Relaxed structures: Fm-3m Ar(111) on R-3m Bi2Te3(0001)

4 cells of Ar(111) on 3 of Bi2Te3(0001), with [1-10] along [10-10]; the film is strained by +3.9% and +3.9% in the plane and −3.3% along its normal. The learned potential PET-MAD placed the film on the substrate, for up to three pairs of terminations. DFT then relaxed up to 6 Å on each side of the interface, with the rest of the substrate held and the rest of the film rigid, and the same atoms of each slab alone.

The interface (Ar28Bi18Te27), relaxed in r2SCAN+rVV10:
73
Lattice="0 7.6092 0 -6.5898 -3.8046 0 0 0 64" pbc="T T F"
Te -6.583 -3.8 7.014
Te -4.386 0.005 7.014
Te -2.189 3.81 7.014
Bi -4.386 -2.531 8.721
Bi -6.583 1.273 8.721
Bi -2.19 1.273 8.721
Te -6.586 -1.264 10.785
Te -2.193 -1.264 10.785
Te -4.39 2.54 10.785
Bi -4.393 0 12.822
Bi 0 0 12.822
Bi -2.197 3.805 12.822
Te -4.393 -2.536 14.54
Te -2.197 1.268 14.54
Te 0 5.073 14.54
Te -2.197 -1.268 17.553
Te -4.393 2.536 17.553
Te 0 2.536 17.553
Bi -4.393 0 19.272
Bi 0 0 19.272
Bi -2.197 3.805 19.272
Te -4.393 -2.536 21.31
Te -2.197 1.268 21.31
Te 0 5.073 21.31
Bi -2.197 -1.268 23.349
Bi -4.393 2.536 23.349
Bi 0 2.536 23.349
Te -4.393 0 25.068
Te 0 0 25.068
Te -2.197 3.805 25.068
Te -4.393 -2.536 28.08
Te -2.197 1.268 28.08
Te 0 5.073 28.08
Bi -2.197 -1.268 29.799
Bi -4.393 2.536 29.799
Bi 0 2.536 29.799
Te -4.398 0.005 31.827
Te -0.006 -0.003 31.829
Te -2.198 3.802 31.829
Bi -2.204 1.258 33.887
Bi -4.398 5.063 33.875
Bi -0.008 5.066 33.885
Te -6.581 -1.277 35.593
Te -4.396 2.536 35.594
Te -2.205 6.326 35.598
Ar -4.333 5.087 39.156
Ar -4.343 1.055 39.304
Ar -1.226 3.266 39.301
Ar -0.872 7.053 39.298
Ar -6.491 -2.435 42.191
Ar -3.16 -0.645 42.213
Ar -6.518 1.305 42.221
Ar -3.288 3.212 42.202
Ar -4.263 1.304 45.16
Ar -0.969 3.206 45.16
Ar -4.263 5.108 45.16
Ar -0.969 7.011 45.16
Ar -6.46 -2.501 48.05
Ar -3.165 -0.598 48.05
Ar -6.46 1.304 48.05
Ar -3.165 3.206 48.05
Ar -5.362 -0.598 50.94
Ar -2.067 1.304 50.94
Ar -5.362 3.206 50.94
Ar -2.067 5.109 50.94
Ar -4.277 1.3 53.986
Ar -0.982 3.203 53.986
Ar -4.277 5.105 53.986
Ar -0.982 7.007 53.986
Ar -6.469 -2.501 56.986
Ar -3.174 -0.599 56.986
Ar -6.469 1.303 56.986
Ar -3.174 3.206 56.986

The strained slab of Fm-3m Ar(111) alone (Ar28), relaxed in r2SCAN+rVV10:
28
Lattice="0 7.6092 0 -6.5898 -3.8046 0 0 0 32" pbc="T T F"
Ar -4.306 1.291 7.086
Ar -0.995 3.188 7.091
Ar -4.301 5.093 7.08
Ar -1.011 6.983 7.106
Ar -6.48 -2.503 10.092
Ar -3.2 -0.601 10.089
Ar -6.49 1.293 10.091
Ar -3.188 3.199 10.094
Ar -4.263 1.304 13.094
Ar -0.969 3.206 13.094
Ar -4.263 5.108 13.094
Ar -0.969 7.011 13.094
Ar -6.46 -2.501 15.984
Ar -3.165 -0.598 15.984
Ar -6.46 1.304 15.984
Ar -3.165 3.206 15.984
Ar -5.362 -0.598 18.874
Ar -2.067 1.304 18.874
Ar -5.362 3.206 18.874
Ar -2.067 5.109 18.874
Ar -4.277 1.3 21.919
Ar -0.982 3.203 21.919
Ar -4.277 5.105 21.919
Ar -0.982 7.007 21.919
Ar -6.469 -2.501 24.92
Ar -3.174 -0.599 24.92
Ar -6.469 1.303 24.92
Ar -3.174 3.206 24.92
